Relaxed point defects in NdTaO4 (P2/c)

Each is one defect in a periodic cell, named by the atoms that it adds and removes. Nearby atoms may have rearranged, and its site needn't be the most stable one. Unless it was free, the lattice is the bulk crystal's, which may come from another functional.

O in place of one Nd atom (Nd11O49Ta12, charge -1), loosely relaxed in r2SCAN:
72
Lattice="5.8845 -5.6078 -5.3999 5.8845 5.6078 -5.3999 3.9791 0 10.7984" pbc="T T T"
O 10.248 -0.521 -9.005
Nd 11.347 -1.238 -6.805
Ta 8.678 1.777 -6.777
O 9.898 0.527 -6.075
O 7.404 -3.026 -5.516
O 7.342 2.428 -5.469
O 9.77 -2.461 -5.343
O 7.151 -0.501 -4.762
O 12.416 -0.511 -4.798
Ta 8.325 -1.801 -4.06
Nd 10.951 1.308 -4.069
Ta 8.399 3.885 -4.051
Nd 5.754 1.344 -4.042
O 9.553 -0.533 -3.357
O 4.3 -0.453 -3.328
O 7.043 3.164 -2.773
O 9.409 -3.192 -2.688
O 4.093 2.643 -2.677
O 4.061 -2.968 -2.575
O 7.178 -2.294 -2.563
O 9.414 2.452 -2.593
O 6.919 -5.138 -2.094
O 12.1 0.516 -2.096
O 6.825 0.577 -2.086
Ta 7.996 -3.87 -1.397
Nd 5.415 -1.331 -1.375
Nd 10.585 -1.335 -1.411
Ta 2.798 1.799 -1.344
Ta 8.047 1.776 -1.339
O 9.204 0.512 -0.583
O 4.02 0.561 -0.647
O 14.306 0.387 -0.419
O 11.853 2.446 -0.07
O 6.711 2.501 -0.052
O 6.728 -3.193 -0.005
O 3.836 -2.504 0.091
O 9.084 -2.446 0.083
O 9.05 3.176 0.076
O 1.473 -0.541 0.458
O 6.557 -0.546 0.596
O 11.766 -0.542 0.552
O 14.499 0.692 1.014
Ta 12.831 -1.891 1.225
Ta 7.738 -1.774 1.349
Nd 5.1 1.334 1.323
Nd 10.336 1.299 1.369
Ta 7.708 3.869 1.37
O 8.918 -0.555 2.135
O 3.735 -0.522 2.105
O 8.867 5.09 2.213
O 11.556 -2.511 2.561
O 11.553 3.11 2.613
O 6.38 -2.469 2.69
O 8.722 2.411 2.704
O 6.391 3.159 2.664
O 8.713 -3.211 2.783
O 6.236 0.509 3.292
O 11.527 0.473 3.254
Ta 7.291 -3.759 4.045
Ta 7.451 1.722 4.019
Nd 10.041 -1.35 4.099
Nd 4.758 -1.277 4.087
Nd 10.104 4.292 4.099
O 3.37 0.544 4.812
O 8.64 0.515 4.787
O 8.258 -2.351 5.304
O 6.052 2.433 5.339
O 8.401 3.094 5.388
O 5.883 -0.531 6.053
Ta 7.128 -1.757 6.775
Nd 4.41 1.268 6.767
O 5.6 0.54 8.702

O in place of one Nd atom (Nd11O49Ta12, charge -3), loosely relaxed in r2SCAN:
72
Lattice="5.8845 -5.6078 -5.3999 5.8845 5.6078 -5.3999 3.9791 0 10.7984" pbc="T T T"
O 9.991 -0.528 -8.568
Nd 11.306 -1.249 -6.816
Ta 8.695 1.758 -6.776
O 9.868 0.527 -5.995
O 7.423 -3.015 -5.492
O 7.373 2.424 -5.45
O 9.793 -2.481 -5.326
O 12.42 -0.528 -4.793
O 7.147 -0.521 -4.735
Ta 8.338 -1.815 -4.044
Nd 5.744 1.341 -4.041
Nd 10.975 1.304 -4.033
Ta 8.402 3.872 -4.043
O 4.31 -0.481 -3.323
O 9.552 -0.547 -3.337
O 7.039 3.157 -2.763
O 9.413 -3.213 -2.694
O 4.063 -2.999 -2.608
O 7.184 -2.312 -2.551
O 4.128 2.448 -2.646
O 9.404 2.438 -2.599
O 6.954 -5.165 -2.062
O 11.994 0.548 -2.087
O 6.821 0.558 -2.075
Ta 8.022 -3.881 -1.38
Nd 5.408 -1.346 -1.377
Nd 10.638 -1.326 -1.374
Ta 2.807 1.773 -1.327
Ta 8.044 1.76 -1.337
O 14.099 0.055 -0.695
O 4.003 0.512 -0.595
O 9.186 0.501 -0.568
O 6.728 -3.211 -0.004
O 11.883 2.403 -0.007
O 6.733 2.455 -0.024
O 9.061 3.165 0.047
O 3.845 -2.486 0.081
O 9.075 -2.45 0.08
O 1.458 -0.556 0.488
O 6.541 -0.573 0.6
O 11.664 -0.569 0.614
Ta 12.954 -1.732 1.344
Nd 5.112 1.309 1.336
Ta 7.73 -1.798 1.373
Nd 10.334 1.295 1.389
Ta 7.733 3.862 1.358
O 8.903 -0.563 2.145
O 3.747 -0.548 2.132
O 8.934 5.075 2.108
O 11.628 -2.495 2.627
O 11.548 3.101 2.622
O 8.711 -3.236 2.744
O 6.383 -2.478 2.689
O 8.729 2.467 2.737
O 6.395 3.154 2.662
O 6.269 0.499 3.295
O 11.458 0.503 3.315
Ta 7.374 -3.828 4.109
Nd 4.819 -1.308 4.103
Nd 10.056 -1.35 4.098
Ta 7.42 1.762 4.054
Nd 10.106 4.285 4.087
O 3.422 0.554 4.804
O 8.672 0.59 4.781
O 8.097 -2.036 5.133
O 6.058 2.435 5.312
O 8.748 -4.347 5.411
O 8.44 3.129 5.484
O 5.841 -0.523 6.099
Ta 7.11 -1.755 6.754
Nd 4.469 1.328 6.76
O 5.585 0.532 8.725

O in place of one Nd atom (Nd11O49Ta12, charge -5), loosely relaxed in r2SCAN:
72
Lattice="5.8845 -5.6078 -5.3999 5.8845 5.6078 -5.3999 3.9791 0 10.7984" pbc="T T T"
O 10.045 -0.59 -8.555
Nd 11.322 -1.255 -6.784
Ta 8.679 1.746 -6.708
O 9.877 0.506 -5.957
O 7.385 -3.042 -5.484
O 7.367 2.41 -5.403
O 9.773 -2.491 -5.338
O 7.184 -0.514 -4.772
O 12.418 -0.524 -4.786
Ta 8.337 -1.808 -4.054
Nd 5.742 1.298 -4.035
Nd 11.021 1.312 -3.987
Ta 8.409 3.871 -4.003
O 4.485 -0.671 -3.479
O 9.56 -0.564 -3.327
O 9.428 -3.225 -2.711
O 4.118 2.384 -2.659
O 7.017 3.165 -2.742
O 7.201 -2.309 -2.563
O 9.365 2.389 -2.626
O 4.082 -2.907 -2.342
O 6.965 -5.17 -2.053
O 6.82 0.555 -2.079
O 12.001 0.527 -2.039
Ta 8.055 -3.886 -1.386
Nd 10.667 -1.314 -1.375
Nd 5.434 -1.338 -1.343
Ta 2.794 1.765 -1.315
Ta 8.058 1.755 -1.328
O 14.431 0.282 -0.956
O 4.017 0.509 -0.602
O 9.176 0.488 -0.557
O 11.568 2.43 -0.224
O 8.979 3.204 -0.053
O 6.747 -3.205 -0.037
O 6.693 2.44 -0.022
O 9.101 -2.47 0.053
O 3.862 -2.5 0.186
O 1.494 -0.562 0.472
O 6.569 -0.564 0.627
O 11.734 -0.583 0.594
Nd 5.127 1.286 1.342
Ta 7.742 3.849 1.327
Ta 7.759 -1.837 1.381
Ta 12.97 -1.762 1.366
Nd 10.422 1.296 1.378
O 9.006 5.022 1.986
O 8.947 -0.565 2.103
O 3.741 -0.539 2.158
O 6.348 -2.513 2.567
O 11.633 -2.506 2.644
O 11.583 3.036 2.619
O 8.731 -3.214 2.722
O 8.736 2.471 2.687
O 6.397 3.151 2.664
O 6.315 0.517 3.275
O 11.487 0.465 3.32
Ta 7.443 1.788 4.034
Nd 9.995 -1.352 4.075
Nd 4.937 -1.311 4.118
Nd 10.086 4.318 4.079
Ta 7.416 -3.875 4.242
O 8.737 0.654 4.735
O 7.877 -1.864 4.787
O 3.447 0.56 4.793
O 6.079 2.418 5.319
O 8.44 3.158 5.475
O 5.89 -0.59 6.13
O 7.729 -3.787 6.211
Ta 7.191 -1.975 6.691
Nd 4.5 1.275 6.76
O 5.628 0.511 8.718

O in place of one Nd atom (Nd11O49Ta12, charge +2, atomic moments summing to 2.6 μB), loosely relaxed in r2SCAN:
72
Lattice="5.8845 -5.6078 -5.3999 5.8845 5.6078 -5.3999 3.9791 0 10.7984" pbc="T T T"
O 10.318 -0.403 -9.009
Nd 11.437 -1.237 -6.773
Ta 8.66 1.674 -6.684
O 9.924 0.486 -6.027
O 7.57 -3.107 -5.452
O 7.322 2.39 -5.464
O 9.592 -2.408 -5.371
O 7.143 -0.515 -4.778
O 12.418 -0.505 -4.763
Nd 5.767 1.332 -4.012
Nd 10.989 1.326 -4.031
Ta 8.395 3.876 -4.049
Ta 8.306 -1.717 -3.939
O 4.301 -0.463 -3.275
O 9.561 -0.491 -3.297
O 7.041 3.154 -2.773
O 9.387 -3.143 -2.66
O 4.114 2.659 -2.691
O 3.955 -3.084 -2.65
O 7.096 -2.318 -2.565
O 9.407 2.468 -2.586
O 6.883 -5.121 -2.125
O 6.858 0.545 -2.08
O 12.179 0.518 -2.05
Ta 7.969 -3.869 -1.396
Nd 10.624 -1.327 -1.378
Ta 2.845 1.71 -1.436
Nd 5.427 -1.32 -1.301
Ta 8.046 1.773 -1.327
O 4.079 0.582 -0.654
O 9.227 0.516 -0.577
O 14.321 0.385 -0.307
O 6.673 2.519 -0.062
O 11.856 2.523 -0.072
O 6.727 -3.169 0.003
O 3.818 -2.523 0.076
O 9.095 -2.425 0.085
O 9.04 3.156 0.105
O 1.429 -0.566 0.464
O 6.568 -0.518 0.615
O 11.822 -0.532 0.589
O 14.659 0.626 0.995
Ta 12.81 -1.954 1.214
Ta 7.774 -1.738 1.34
Nd 10.34 1.298 1.331
Nd 5.108 1.332 1.38
Ta 7.717 3.872 1.394
O 3.717 -0.505 2.08
O 8.939 -0.517 2.139
O 8.882 5.087 2.241
O 11.556 -2.551 2.566
O 11.736 3.145 2.638
O 6.378 -2.448 2.695
O 8.788 2.42 2.747
O 6.416 3.133 2.68
O 8.735 -3.155 2.79
O 6.248 0.508 3.304
O 11.53 0.452 3.251
Ta 7.259 -3.649 4.002
Ta 7.481 1.707 4.023
Nd 4.695 -1.256 4.074
Nd 10.056 -1.338 4.061
Nd 10.112 4.248 4.091
O 3.324 0.537 4.812
O 8.631 0.483 4.821
O 8.33 -2.391 5.325
O 6.062 2.427 5.359
O 8.42 3.102 5.414
O 5.892 -0.476 6.006
Ta 7.146 -1.669 6.681
Nd 4.35 1.271 6.756
O 5.595 0.5 8.682

O in place of one Nd atom (Nd11O49Ta12, charge -2, atomic moments summing to 0.9 μB), loosely relaxed in r2SCAN:
72
Lattice="5.8845 -5.6078 -5.3999 5.8845 5.6078 -5.3999 3.9791 0 10.7984" pbc="T T T"
O 10.02 -0.536 -8.613
Nd 11.306 -1.263 -6.825
Ta 8.712 1.743 -6.799
O 9.882 0.515 -6.013
O 7.388 -3.046 -5.468
O 7.382 2.409 -5.471
O 9.761 -2.49 -5.335
O 12.416 -0.527 -4.788
O 7.149 -0.524 -4.728
Nd 10.944 1.292 -4.053
Ta 8.4 3.866 -4.057
Ta 8.331 -1.825 -4.038
Nd 5.752 1.344 -4.036
O 9.558 -0.562 -3.335
O 4.305 -0.466 -3.304
O 7.045 3.147 -2.773
O 9.408 -3.218 -2.681
O 4.076 -3.018 -2.654
O 4.113 2.444 -2.642
O 9.41 2.447 -2.595
O 7.175 -2.329 -2.544
O 6.93 -5.159 -2.093
O 6.826 0.56 -2.068
O 12.016 0.573 -2.083
Ta 7.997 -3.891 -1.384
Nd 5.418 -1.339 -1.372
Nd 10.625 -1.344 -1.366
Ta 2.791 1.76 -1.315
Ta 8.048 1.763 -1.333
O 14.219 0.182 -0.705
O 3.99 0.505 -0.589
O 9.198 0.501 -0.573
O 6.728 -3.209 0.011
O 11.884 2.413 -0.008
O 6.732 2.467 -0.027
O 3.851 -2.495 0.062
O 9.083 -2.442 0.09
O 9.066 3.167 0.069
O 1.431 -0.573 0.491
O 6.553 -0.571 0.606
O 11.746 -0.55 0.564
Nd 5.11 1.311 1.331
Ta 7.75 -1.782 1.36
Ta 12.947 -1.765 1.365
Nd 10.334 1.281 1.379
Ta 7.726 3.862 1.37
O 8.917 -0.556 2.141
O 3.736 -0.544 2.118
O 8.895 5.086 2.178
O 11.602 -2.495 2.643
O 11.571 3.089 2.613
O 6.389 -2.478 2.707
O 8.729 2.45 2.729
O 6.391 3.158 2.668
O 8.732 -3.211 2.792
O 6.26 0.497 3.295
O 11.474 0.492 3.296
Ta 7.288 -3.731 4.041
Nd 4.77 -1.275 4.103
Nd 10.063 -1.321 4.108
Ta 7.412 1.76 4.055
Nd 10.147 4.205 4.061
O 3.387 0.542 4.82
O 8.668 0.605 4.794
O 8.102 -2.041 5.145
O 6.057 2.418 5.332
O 8.812 -4.407 5.456
O 8.429 3.167 5.463
O 5.818 -0.523 6.101
Ta 7.116 -1.726 6.758
Nd 4.455 1.319 6.773
O 5.567 0.518 8.736

O in place of one Nd atom (Nd11O49Ta12, charge -4, atomic moments summing to 0.9 μB), relaxed in r2SCAN:
72
Lattice="5.8845 -5.6078 -5.3999 5.8845 5.6078 -5.3999 3.9791 0 10.7984" pbc="T T T"
O 10.023 -0.573 -8.59
Nd 11.318 -1.252 -6.809
Ta 8.709 1.768 -6.736
O 9.896 0.525 -5.975
O 7.414 -3.048 -5.484
O 7.386 2.417 -5.409
O 9.792 -2.482 -5.343
O 7.175 -0.527 -4.757
O 12.421 -0.534 -4.793
Ta 8.354 -1.814 -4.056
Nd 5.76 1.307 -4.038
Nd 11.021 1.313 -4.005
Ta 8.4 3.868 -4.04
O 4.402 -0.584 -3.384
O 9.571 -0.553 -3.337
O 7.032 3.165 -2.76
O 9.434 -3.219 -2.706
O 4.131 2.403 -2.666
O 7.207 -2.311 -2.563
O 9.397 2.424 -2.624
O 4.13 -2.961 -2.46
O 6.963 -5.168 -2.066
O 12.089 0.483 -2.072
O 6.847 0.558 -2.086
Ta 8.037 -3.88 -1.392
Nd 10.651 -1.354 -1.391
Nd 5.441 -1.34 -1.353
Ta 2.806 1.753 -1.325
Ta 8.076 1.76 -1.333
O 14.549 0.454 -0.793
O 4.031 0.511 -0.608
O 9.214 0.503 -0.569
O 11.578 2.483 -0.307
O 6.745 -3.207 -0.031
O 6.718 2.441 -0.034
O 9.007 3.211 -0.027
O 3.867 -2.492 0.128
O 9.097 -2.463 0.057
O 1.491 -0.545 0.466
O 11.681 -0.664 0.587
O 6.573 -0.559 0.608
O 12.962 1.66 0.88
Nd 5.136 1.3 1.323
Ta 7.743 3.845 1.336
Ta 7.765 -1.808 1.374
Ta 12.967 -1.788 1.356
Nd 10.466 1.287 1.372
O 8.948 -0.554 2.121
O 3.739 -0.529 2.111
O 8.966 5.046 2.055
O 6.379 -2.494 2.601
O 11.635 -2.521 2.644
O 8.729 -3.2 2.721
O 8.747 2.448 2.69
O 6.402 3.133 2.657
O 11.583 3.102 2.665
O 6.308 0.49 3.264
O 11.493 0.488 3.341
Ta 7.451 1.753 4.027
Nd 10.059 -1.353 4.071
Nd 4.843 -1.267 4.062
Nd 10.074 4.33 4.096
Ta 7.42 -3.895 4.173
O 3.434 0.564 4.8
O 8.705 0.596 4.766
O 8.113 -2.096 5.055
O 6.091 2.368 5.32
O 8.436 3.164 5.445
O 5.904 -0.577 6.1
Ta 7.153 -1.871 6.746
Nd 4.483 1.292 6.766
O 5.638 0.505 8.697

O in place of one Ta atom (Nd12O49Ta11, charge +1, atomic moments summing to 1.7 μB), loosely relaxed in r2SCAN:
72
Lattice="5.8845 -5.6078 -5.3999 5.8845 5.6078 -5.3999 3.9791 0 10.7984" pbc="T T T"
O 10.145 -0.501 -8.698
Nd 11.234 -1.323 -6.738
Ta 8.676 1.77 -6.746
O 9.851 0.529 -5.961
O 7.317 -3.219 -5.611
O 9.6 -2.632 -5.466
O 7.327 2.46 -5.447
O 12.337 -0.528 -4.77
O 7.482 -0.41 -4.736
Nd 10.991 1.381 -4.053
Nd 5.778 -4.297 -4.04
O 8.34 -1.144 -4.049
Nd 5.686 1.381 -4.041
Ta 8.339 3.853 -4.047
O 9.19 -0.404 -3.358
O 4.342 -0.529 -3.325
O 4.131 2.455 -2.711
O 6.997 3.149 -2.744
O 4.156 -3.143 -2.631
O 7.081 -2.631 -2.628
O 9.351 2.461 -2.647
O 9.365 -3.218 -2.481
O 6.823 0.53 -2.132
O 12.029 0.518 -2.097
O 6.792 -5.168 -2.048
Nd 5.445 -1.324 -1.357
Ta 2.836 1.699 -1.418
Ta 7.958 -3.909 -1.278
Nd 10.616 -1.362 -1.32
Ta 8.001 1.77 -1.349
O 4.003 0.441 -0.647
O 9.209 0.51 -0.643
O 14.452 0.498 -0.578
O 6.638 2.464 -0.064
O 6.663 -3.155 0.016
O 3.795 -2.456 0.048
O 11.965 2.455 -0.033
O 9.016 -2.483 0.105
O 9.005 3.125 0.058
O 1.268 -0.527 0.593
O 6.537 -0.501 0.601
O 11.735 -0.519 0.574
Ta 12.951 -1.733 1.318
Nd 5.016 1.311 1.346
Ta 7.707 -1.733 1.386
Nd 10.328 1.321 1.352
Ta 7.669 3.843 1.361
O 3.643 -0.527 2.111
O 8.924 -0.52 2.129
O 8.854 5.081 2.107
O 11.64 -2.483 2.598
O 6.327 3.127 2.649
O 11.651 3.124 2.645
O 6.377 -2.463 2.668
O 8.694 2.457 2.737
O 8.734 -3.148 2.785
O 6.204 0.498 3.281
O 11.446 0.511 3.345
Nd 10.042 -1.363 4.022
Ta 7.387 1.725 4.043
Nd 10.01 4.278 4.032
Ta 7.386 -3.883 4.06
Nd 4.763 -1.33 4.07
O 3.33 0.471 4.835
O 8.626 0.518 4.8
O 6.039 2.458 5.319
O 8.394 3.147 5.434
O 8.446 -2.481 5.454
O 5.922 -0.527 5.996
Ta 7.105 -1.766 6.743
Nd 4.444 1.303 6.752
O 5.557 0.472 8.669

O in place of one Ta atom (Nd12O49Ta11, charge -1, atomic moments summing to 1.7 μB), loosely relaxed in r2SCAN:
72
Lattice="5.8845 -5.6078 -5.3999 5.8845 5.6078 -5.3999 3.9791 0 10.7984" pbc="T T T"
O 10.16 -0.508 -8.711
Nd 11.258 -1.331 -6.756
Ta 8.683 1.753 -6.75
O 9.903 0.541 -6.008
O 7.231 -3.226 -5.642
O 9.748 -2.635 -5.528
O 7.334 2.478 -5.467
O 12.346 -0.549 -4.767
O 7.463 -0.328 -4.756
O 8.354 -1.093 -4.052
Nd 11.002 1.366 -4.069
Nd 5.836 -4.255 -4.038
Nd 5.699 1.367 -4.035
Ta 8.351 3.853 -4.049
O 4.36 -0.55 -3.335
O 9.237 -0.323 -3.344
O 7.011 3.134 -2.761
O 4.124 -3.145 -2.651
O 4.102 2.446 -2.738
O 6.964 -2.636 -2.578
O 9.371 2.48 -2.634
O 9.461 -3.219 -2.459
O 6.885 -5.171 -2.08
O 6.798 0.543 -2.092
O 12.04 0.526 -2.105
Nd 10.595 -1.374 -1.373
Ta 2.786 1.752 -1.36
Ta 8.022 1.754 -1.351
Ta 8.038 -3.866 -1.327
Nd 5.434 -1.316 -1.336
O 3.923 0.427 -0.616
O 9.21 0.5 -0.626
O 14.45 0.504 -0.573
O 6.714 -3.158 0.033
O 11.955 2.444 -0.029
O 6.703 2.46 -0.046
O 3.807 -2.474 0.063
O 9.051 -2.464 0.103
O 9.055 3.117 0.063
O 1.277 -0.526 0.598
O 6.542 -0.505 0.612
O 11.746 -0.54 0.555
Ta 12.968 -1.745 1.313
Nd 10.341 1.287 1.349
Nd 4.974 1.364 1.321
Ta 7.713 -1.742 1.385
Ta 7.7 3.843 1.35
O 3.654 -0.522 2.103
O 8.938 -0.54 2.143
O 8.87 5.082 2.121
O 11.63 -2.464 2.596
O 11.63 3.114 2.633
O 6.378 -2.452 2.674
O 8.727 2.446 2.727
O 6.379 3.148 2.656
O 8.734 -3.161 2.783
O 6.226 0.509 3.266
O 11.472 0.501 3.323
Ta 7.404 1.728 4.031
Nd 10.044 4.301 4.033
Ta 7.391 -3.88 4.064
Nd 10.091 -1.377 4.074
Nd 4.758 -1.307 4.062
O 8.639 0.525 4.8
O 3.318 0.449 4.877
O 6.062 2.445 5.314
O 8.416 -2.461 5.44
O 8.418 3.157 5.421
O 5.931 -0.526 5.976
Ta 7.099 -1.764 6.748
Nd 4.459 1.309 6.753
O 5.6 0.453 8.625

O in place of one Ta atom (Nd12O49Ta11, charge -3), loosely relaxed in r2SCAN:
72
Lattice="5.8845 -5.6078 -5.3999 5.8845 5.6078 -5.3999 3.9791 0 10.7984" pbc="T T T"
O 10.163 -0.534 -8.722
Nd 11.25 -1.374 -6.763
Ta 8.671 1.729 -6.741
O 9.963 0.557 -6.067
O 7.189 -3.265 -5.666
O 9.805 -2.684 -5.579
O 7.321 2.537 -5.504
O 7.442 -0.168 -4.851
O 12.347 -0.573 -4.777
Nd 5.728 1.345 -4.061
Nd 10.974 1.336 -4.052
Ta 8.354 3.867 -4.051
Nd 5.855 -4.245 -3.981
O 8.22 -0.973 -3.89
O 4.369 -0.575 -3.334
O 9.292 -0.179 -3.288
O 4.065 2.408 -2.795
O 7.008 3.101 -2.8
O 4.065 -3.166 -2.666
O 9.389 2.543 -2.602
O 6.869 -2.72 -2.512
O 9.501 -3.253 -2.435
O 6.972 -5.268 -2.11
O 12.052 0.533 -2.099
O 6.759 0.555 -2.052
Ta 8.01 -3.856 -1.364
Nd 10.537 -1.361 -1.443
Ta 8.045 1.725 -1.368
Nd 5.461 -1.367 -1.342
Ta 2.804 1.763 -1.335
O 3.862 0.363 -0.596
O 9.194 0.491 -0.565
O 14.454 0.521 -0.561
O 6.752 2.44 -0.048
O 11.953 2.432 -0.012
O 6.757 -3.21 0.1
O 3.814 -2.505 0.088
O 9.064 -2.436 0.096
O 9.081 3.121 0.063
O 11.734 -0.556 0.528
O 1.276 -0.512 0.603
O 6.544 -0.535 0.617
Ta 12.958 -1.757 1.296
Nd 4.958 1.382 1.283
Ta 7.716 3.843 1.34
Ta 7.728 -1.757 1.403
Nd 10.342 1.284 1.351
O 3.666 -0.509 2.085
O 8.873 5.084 2.125
O 8.951 -0.559 2.176
O 11.619 -2.435 2.604
O 11.603 3.122 2.629
O 6.388 -2.431 2.713
O 8.731 2.436 2.71
O 6.397 3.171 2.659
O 8.727 -3.189 2.767
O 6.224 0.527 3.253
O 11.488 0.496 3.274
Ta 7.401 1.741 4.021
Nd 10.062 4.336 4.03
Ta 7.396 -3.869 4.071
Nd 10.151 -1.359 4.147
Nd 4.742 -1.272 4.061
O 8.624 0.536 4.793
O 3.314 0.447 4.9
O 6.069 2.428 5.324
O 8.4 -2.436 5.429
O 8.413 3.177 5.386
O 5.931 -0.521 5.965
Nd 4.458 1.316 6.748
Ta 7.086 -1.763 6.751
O 5.61 0.447 8.592

O in place of one Ta atom (Nd12O49Ta11, charge -5), relaxed in r2SCAN:
72
Lattice="5.8845 -5.6078 -5.3999 5.8845 5.6078 -5.3999 3.9791 0 10.7984" pbc="T T T"
O 10.22 -0.541 -8.707
Ta 8.732 1.734 -6.756
O 9.955 0.535 -6.007
O 7.237 -3.313 -5.671
O 9.818 -2.649 -5.587
O 7.373 2.555 -5.551
O 7.465 -0.18 -4.985
O 12.36 -0.603 -4.768
O 6.355 -0.908 -4.321
Nd 5.793 1.281 -4.103
Ta 8.401 3.889 -4.082
Nd 5.919 -4.215 -3.984
Nd 10.984 1.327 -4.016
O 4.149 -0.516 -3.209
O 7.106 3.059 -2.852
O 4.126 2.41 -2.804
O 4.117 -3.174 -2.682
O 9.324 0.228 -2.7
O 9.504 2.689 -2.663
O 6.953 -2.72 -2.474
O 9.555 -3.224 -2.405
O 6.99 -5.256 -2.094
O 12.135 0.509 -2.105
O 6.723 0.591 -2.004
Ta 8.312 1.482 -1.543
Nd 5.499 -1.332 -1.408
Nd 10.527 -1.293 -1.414
Ta 2.839 1.762 -1.357
Nd 5.485 4.158 -1.38
Ta 8.059 -3.851 -1.336
O 3.884 0.379 -0.586
O 14.506 0.533 -0.552
O 9.07 0.362 -0.235
O 6.816 2.425 -0.042
O 11.935 2.385 -0.025
O 9.155 3.047 -0.006
O 6.803 -3.246 0.128
O 3.869 -2.482 0.054
O 9.101 -2.455 0.117
O 11.774 -0.564 0.538
O 6.502 -0.588 0.637
O 1.271 -0.512 0.597
Ta 13.005 -1.759 1.315
Nd 5.01 1.413 1.256
Ta 7.731 3.745 1.267
Ta 7.752 -1.75 1.413
Nd 10.363 1.28 1.392
O 8.942 5.002 2.041
O 3.653 -0.426 2.06
O 8.937 -0.59 2.267
O 11.668 -2.449 2.612
O 11.619 3.123 2.621
O 8.732 -3.244 2.736
O 6.427 -2.428 2.733
O 8.732 2.42 2.691
O 6.409 3.188 2.664
O 6.208 0.547 3.234
O 11.585 0.495 3.226
Nd 4.741 -1.255 4.026
Ta 7.375 1.764 4.015
Nd 10.062 4.34 4.009
Ta 7.428 -3.866 4.079
Nd 10.195 -1.33 4.22
O 8.583 0.563 4.77
O 3.34 0.429 4.895
O 8.413 3.214 5.35
O 8.36 -2.435 5.413
O 6.092 2.405 5.365
O 5.912 -0.534 5.929
Ta 7.06 -1.757 6.74
Nd 4.466 1.299 6.753
O 5.606 0.456 8.596

O in place of one Ta atom (Nd12O49Ta11, charge -7), loosely relaxed in r2SCAN:
72
Lattice="5.8845 -5.6078 -5.3999 5.8845 5.6078 -5.3999 3.9791 0 10.7984" pbc="T T T"
O 10.249 -0.606 -8.748
Ta 8.673 1.725 -6.583
O 10.097 0.499 -6.187
O 7.196 -3.429 -5.683
O 7.05 2.698 -5.742
O 9.754 -2.621 -5.61
O 12.325 -0.643 -4.774
O 6.792 -0.664 -4.738
O 8.536 1.549 -4.535
Nd 5.979 1.202 -4.15
Nd 10.832 1.23 -4.079
Ta 8.366 3.702 -4.131
Nd 5.872 -4.281 -3.955
O 4.258 -0.574 -3.29
O 4.126 2.368 -2.868
O 4.059 -3.215 -2.689
O 7.139 3.022 -2.74
O 9.374 0.103 -2.58
O 9.597 2.628 -2.559
O 6.94 -2.728 -2.532
O 9.524 -3.237 -2.399
O 6.976 -5.26 -2.065
O 12.109 0.48 -2.111
O 6.779 0.528 -2.009
Ta 8.36 1.429 -1.533
Nd 5.495 -1.345 -1.439
Ta 2.829 1.763 -1.384
Nd 5.487 4.121 -1.389
Ta 8.012 -3.846 -1.332
Nd 10.556 -1.344 -1.328
O 3.947 0.435 -0.657
O 14.463 0.534 -0.534
O 3.818 -2.269 -0.17
O 9.084 0.368 -0.155
O 11.915 2.343 -0.006
O 6.751 2.37 0.014
O 9.103 3.034 0.003
O 6.743 -3.248 0.123
O 9.061 -2.481 0.135
O 6.474 -0.604 0.645
O 11.749 -0.59 0.623
O 1.261 -0.571 0.659
Ta 13.019 -1.817 1.31
Nd 4.94 1.371 1.265
Ta 7.678 3.69 1.271
Ta 7.707 -1.768 1.427
Nd 10.384 1.261 1.483
O 3.637 -0.559 2.008
O 8.897 4.976 2
O 8.887 -0.609 2.281
O 11.654 -2.496 2.621
O 11.588 3.096 2.614
O 8.707 -3.298 2.729
O 8.669 2.371 2.668
O 6.355 3.181 2.686
O 6.439 -2.407 2.791
O 6.148 0.541 3.229
O 11.513 0.46 3.388
Nd 4.702 -1.265 4.036
Ta 7.345 1.74 4.021
Nd 10.035 4.411 3.991
Ta 7.373 -3.891 4.072
Nd 10.142 -1.426 4.208
O 8.515 0.553 4.799
O 3.32 0.441 4.881
O 8.281 3.285 5.222
O 8.354 -2.475 5.427
O 6.037 2.359 5.381
O 5.898 -0.589 5.955
Nd 4.446 1.259 6.748
Ta 7.076 -1.814 6.774
O 5.65 0.418 8.546
